Relaxed crystal structures

Ca2FePtO6 (P21/c), relaxed in r2SCAN+U:
{"group": "P2_1/c", "cell": {"a": 5.378, "b": 5.535, "c": 9.346, "beta": 125.05}, "sites": [["Ca", "4e", 0.2639, 0.0564, 0.75], ["Fe", "2a", 0, 0, 0], ["Pt", "2d", 0.5, 0, 0.5], ["O", "4e", 0.1577, 0.0266, 0.2503], ["O", "4e", 0.2487, 0.703, 0.0483], ["O", "4e", 0.3499, 0.2038, 0.0476]]}

BiFe(BO3)2 (R-3), relaxed in r2SCAN+U:
{"group": "R-3", "cell": {"a": 4.875, "c": 15.823}, "sites": [["Bi", "3a", 0, 0, 0], ["Fe", "3b", 0, 0, 0.5], ["B", "6c", 0, 0, 0.2399], ["O", "18f", 0.0331, 0.4069, 0.9089]]}

Bi2FeGaO6 (P1), relaxed in r2SCAN+U:
{"group": "P1", "cell": {"a": 5.293, "b": 5.31, "c": 5.923, "alpha": 66.1, "beta": 63.87, "gamma": 89.9}, "sites": [["Bi", "1a", 0, 0, 0], ["Bi", "1a", 0.4762, 0.5023, 0.0031], ["Fe", "1a", 0.7669, 0.3342, 0.4352], ["Ga", "1a", 0.2846, 0.8392, 0.4303], ["O", "1a", 0.0928, 0.6585, 0.3015], ["O", "1a", 0.0958, 0.1537, 0.3028], ["O", "1a", 0.1111, 0.6774, 0.8159], ["O", "1a", 0.5543, 0.1715, 0.8208], ["O", "1a", 0.5898, 0.1567, 0.2908], ["O", "1a", 0.6001, 0.6625, 0.2894]]}
